Relaxed surfaces of Ta5C3N3 (C2/m)

Miller indices refer to the conventional cell with roughly a = 5.4 Å, b = 9.4 Å, c = 10.1 Å, beta = 100.3°. A slab's termination, or an adsorbate's site, needn't be the most stable one. Unless it was free, the lattice is the bulk crystal's, which may come from another functional.

A (001) slab with C3N3Ta4 beyond the crystal's formula (C12N12Ta19), relaxed in r2SCAN:
43
Lattice="5.4175 0 0 2.7088 4.6968 0 0 0 32.3167" pbc="T T F"
N 3.635 0 7.599
N 0.926 1.565 7.6
N 3.635 3.132 7.6
Ta 0.024 0 8.505
Ta 2.733 1.566 8.471
Ta 5.442 3.131 8.471
C 1.831 0 9.881
C 4.537 1.567 9.881
C 1.829 3.13 9.881
Ta 3.615 0 11.221
Ta 0.937 1.583 11.221
Ta 3.645 3.114 11.221
C 0.024 0 12.456
C 2.733 1.566 12.46
C 5.442 3.131 12.46
Ta 1.959 0 13.756
Ta 4.474 1.678 13.757
Ta 1.765 3.019 13.757
N 3.745 0 14.885
N 0.874 1.472 14.885
N 3.583 3.225 14.885
Ta 0.026 0 16.158
N 1.725 0 17.432
N 4.596 1.472 17.432
N 1.887 3.225 17.432
Ta 3.511 0 18.561
Ta 0.996 1.678 18.56
Ta 3.705 3.019 18.56
C 0.028 0 19.86
C 2.737 1.566 19.856
C 5.446 3.131 19.856
Ta 1.855 0 21.096
Ta 4.533 1.583 21.096
Ta 1.825 3.114 21.096
C 3.639 0 22.436
C 0.933 1.567 22.436
C 3.641 3.13 22.436
Ta 0.028 0 23.811
Ta 2.737 1.566 23.846
Ta 5.446 3.131 23.846
N 1.835 0 24.717
N 4.544 1.565 24.717
N 1.835 3.132 24.717

A (001) slab with CN3Ta3 beyond the crystal's formula (C22N24Ta38), relaxed in r2SCAN:
84
Lattice="5.4219 0 0 0.0088 9.386 0 0 0 32.3167" pbc="T T F"
N 4.604 1.539 7.62
N 4.521 4.685 7.577
N 1.838 6.236 7.597
N 4.52 7.783 7.58
N 1.803 0.031 7.659
N 1.807 3.049 7.651
Ta 2.848 1.545 8.467
Ta 5.396 3.199 8.48
Ta 2.699 4.643 8.506
Ta 0.045 6.233 8.508
Ta 2.704 7.821 8.477
Ta 5.401 9.269 8.501
C 3.641 3.096 9.865
C 0.917 4.66 9.868
C 3.625 6.233 9.892
C 0.918 7.804 9.874
C 3.641 9.363 9.873
Ta 1.873 3.17 11.24
Ta 4.569 4.647 11.202
Ta 1.79 6.241 11.179
Ta 4.532 7.797 11.196
Ta 1.876 9.298 11.238
Ta 4.449 1.549 11.254
C 0.008 3.086 12.449
C 2.724 1.532 12.452
C 2.713 4.658 12.458
C 0.014 6.227 12.451
C 2.719 7.796 12.453
C 0.019 9.358 12.456
Ta 0.987 1.622 13.71
Ta 3.651 6.297 13.696
Ta 3.685 2.968 13.787
Ta 0.766 4.645 13.774
Ta 0.942 7.681 13.767
Ta 3.531 9.345 13.777
N 4.588 1.438 14.878
N 1.873 3.196 14.893
N 4.423 4.661 14.887
N 1.857 6.138 14.883
N 4.59 7.884 14.878
N 1.721 9.344 14.867
Ta 2.711 4.674 16.132
Ta 0.039 9.359 16.185
N 0.869 1.451 17.424
N 3.576 3.209 17.439
N 1.029 4.69 17.45
N 3.582 6.15 17.439
N 0.893 7.895 17.434
N 3.749 9.372 17.43
Ta 1.975 0.003 18.543
Ta 4.478 1.679 18.53
Ta 4.641 4.689 18.54
Ta 1.755 3.026 18.607
Ta 1.809 6.353 18.55
Ta 4.521 7.737 18.62
C 2.734 1.562 19.868
C 0.017 3.115 19.865
C 2.732 4.676 19.861
C 0.031 6.237 19.863
C 2.736 7.807 19.865
C 0.037 9.375 19.858
Ta 3.594 0 21.115
Ta 0.869 1.478 21.077
Ta 3.715 3.098 21.063
Ta 0.874 4.735 21.079
Ta 3.64 6.237 21.121
Ta 0.96 7.793 21.138
C 4.531 4.671 22.444
C 1.833 6.23 22.442
C 4.547 7.8 22.424
C 1.833 9.374 22.448
C 4.523 1.552 22.452
Ta 0.042 0.004 23.811
Ta 2.768 1.448 23.836
Ta 5.316 3.102 23.849
Ta 2.771 4.765 23.816
Ta 0.047 6.212 23.839
Ta 2.705 7.801 23.808
N 0.935 1.599 24.666
N 3.56 3.108 24.697
N 0.939 4.617 24.658
N 3.652 6.25 24.737
N 0.913 7.797 24.72
N 3.651 9.349 24.74

A (001) slab with C3NTa3 beyond the crystal's formula (C24N22Ta38), relaxed in r2SCAN:
84
Lattice="5.4219 0 0 0.0088 9.386 0 0 0 32.3167" pbc="T T F"
N 4.569 1.519 7.559
N 1.853 3.098 7.564
N 4.566 4.679 7.567
N 1.818 6.237 7.595
N 1.83 9.349 7.586
Ta 2.771 1.504 8.407
Ta 0.055 3.086 8.416
Ta 2.776 4.667 8.46
Ta 0.063 6.133 8.606
Ta 2.606 7.783 8.581
Ta 0.054 0.044 8.657
C 0.916 1.538 9.857
C 3.639 3.103 9.851
C 0.918 4.673 9.861
C 3.643 6.236 9.865
C 0.937 7.789 9.878
C 3.642 9.361 9.863
Ta 4.505 1.552 11.203
Ta 1.797 3.081 11.184
Ta 4.534 4.678 11.214
Ta 1.839 6.263 11.204
Ta 4.562 7.791 11.22
Ta 1.88 9.347 11.189
C 0.009 3.104 12.443
C 2.724 1.551 12.463
C 2.718 4.657 12.454
C 0.022 6.226 12.458
C 2.757 7.796 12.478
C 0.035 9.363 12.457
Ta 0.964 1.65 13.739
Ta 0.826 4.66 13.736
Ta 3.709 3.015 13.763
Ta 3.723 6.343 13.788
Ta 0.981 7.681 13.759
Ta 3.493 9.374 13.781
N 4.583 1.45 14.878
N 1.883 3.189 14.883
N 4.422 4.669 14.866
N 1.89 6.14 14.88
N 4.593 7.898 14.878
N 1.736 9.365 14.898
Ta 0.055 9.376 16.149
Ta 2.695 4.657 16.167
N 0.859 1.458 17.434
N 3.581 3.198 17.439
N 1.015 4.669 17.419
N 3.579 6.135 17.438
N 0.86 7.893 17.436
N 3.75 9.364 17.451
Ta 4.679 4.659 18.536
Ta 4.449 7.691 18.529
Ta 4.455 1.633 18.553
Ta 1.777 2.998 18.578
Ta 1.769 6.353 18.558
Ta 1.924 9.374 18.581
C 5.415 6.238 19.839
C 2.733 1.544 19.874
C 0.017 3.097 19.854
C 2.715 4.67 19.859
C 2.728 7.807 19.858
C 0.032 9.377 19.863
Ta 0.945 1.566 21.133
Ta 3.658 3.096 21.113
Ta 0.871 4.687 21.127
Ta 3.611 6.243 21.097
Ta 0.911 7.77 21.113
Ta 3.639 9.355 21.103
C 1.814 6.244 22.438
C 4.524 1.545 22.466
C 1.826 3.11 22.459
C 4.53 4.673 22.454
C 4.529 7.798 22.452
C 1.832 9.36 22.455
Ta 2.688 4.603 23.659
Ta 0.145 6.25 23.736
Ta 2.687 7.9 23.71
Ta 2.687 1.561 23.9
Ta 5.392 3.144 23.91
Ta 5.396 9.367 23.857
N 0.92 4.684 24.731
N 0.933 7.797 24.722
N 0.889 1.55 24.753
N 3.594 3.129 24.758
N 3.606 9.355 24.75
